Relaxed crystal structures

SbOI (Pnma), relaxed in r2SCAN+rVV10:
{"group": "Pnma", "cell": {"a": 6.829, "b": 4.177, "c": 11.309}, "sites": [["Sb", "4c", 0.1714, 0.25, 0.0553], ["O", "4c", 0.9038, 0.25, 0.9821], ["I", "4c", 0.3977, 0.25, 0.8455]]}

BiOI (Pnma), relaxed in r2SCAN+rVV10:
{"group": "Pnma", "cell": {"a": 7.575, "b": 4.023, "c": 10.036}, "sites": [["Bi", "4c", 0.1679, 0.25, 0.0686], ["O", "4c", 0.8907, 0.25, 1.0256], ["I", "4c", 0.4483, 0.25, 0.8268]]}

Pb4O3I2 (C222), relaxed in r2SCAN+rVV10:
{"group": "C222", "cell": {"a": 5.815, "b": 13.48, "c": 5.805}, "sites": [["Pb", "8l", 0.2665, 0.0912, 0.2668], ["O", "2b", 0, 0.5, 0], ["O", "2c", 0.5, 0, 0.5], ["O", "2d", 0, 0, 0.5], ["I", "4k", 0.25, 0.25, 0.7392]]}

Tl4(IO3)I3 (Cm), relaxed in r2SCAN+rVV10:
{"group": "Cm", "cell": {"a": 6.574, "b": 6.511, "c": 15.931, "beta": 106.28}, "sites": [["Tl", "2a", 0.565, 0, 0.13], ["Tl", "2a", 0.297, 0, 0.2991], ["Tl", "2a", 0.9964, 0, 0.5824], ["Tl", "2a", 0.3367, 0, 0.8561], ["I", "2a", -0.0512, 0, 0.0027], ["I", "2a", 0.8438, 0, 0.3472], ["I", "2a", 0.4567, 0, 0.515], ["I", "2a", 0.7788, 0, 0.773], ["O", "4b", 0.1227, 0.215, -0.0026], ["O", "2a", -0.0277, 0, 0.1192]]}

WO2I2 (C2/c), relaxed in r2SCAN+rVV10:
{"group": "C2/c", "cell": {"a": 17.332, "b": 3.856, "c": 7.517, "beta": 102.51}, "sites": [["W", "4e", 0, 0.0555, 0.25], ["O", "4a", 0, 0, 0], ["O", "4e", 0, 0.517, 0.25], ["I", "8f", 0.1588, 0.0086, 0.3293]]}
